Relaxed crystal structures

CaV3O7 (Pnma), relaxed in r2SCAN:
{"group": "Pnma", "cell": {"a": 10.513, "b": 10.338, "c": 5.266}, "sites": [["Ca", "4c", 0.0811, 0.25, 0.1935], ["V", "4c", 0.2886, 0.25, 0.7028], ["V", "8d", 0.1872, 0.5216, 0.7116], ["O", "4c", 0.4425, 0.25, 0.6876], ["O", "8d", 0.0408, 0.5681, 0.7299], ["O", "8d", 0.2196, 0.1198, 0.4701], ["O", "8d", 0.2256, 0.1201, 0.9457]]}

CaGdO2 (R-3m), relaxed in r2SCAN:
{"group": "R-3m", "cell": {"a": 3.389, "c": 17.006}, "sites": [["Ca", "3a", 0, 0, 0], ["Gd", "3b", 0, 0, 0.5], ["O", "6c", 0, 0, 0.252]]}

CaGdO2 (I41/amd), relaxed in r2SCAN:
{"group": "I4_1/amd", "origin": 2, "cell": {"a": 4.826, "c": 9.684}, "sites": [["Ca", "4a", 0, 0.75, 0.125], ["Gd", "4b", 0, 0.25, 0.375], ["O", "8e", 0, 0.25, 0.123]]}

Ca2MoO4 (Pbca), relaxed in r2SCAN:
{"group": "Pbca", "cell": {"a": 5.56, "b": 5.655, "c": 11.659}, "sites": [["Ca", "8c", 0.0094, 0.0536, 0.351], ["Mo", "4a", 0, 0, 0], ["O", "8c", 0.2012, 0.2873, 0.0311], ["O", "8c", 0.9159, 0.9675, 0.1668]]}
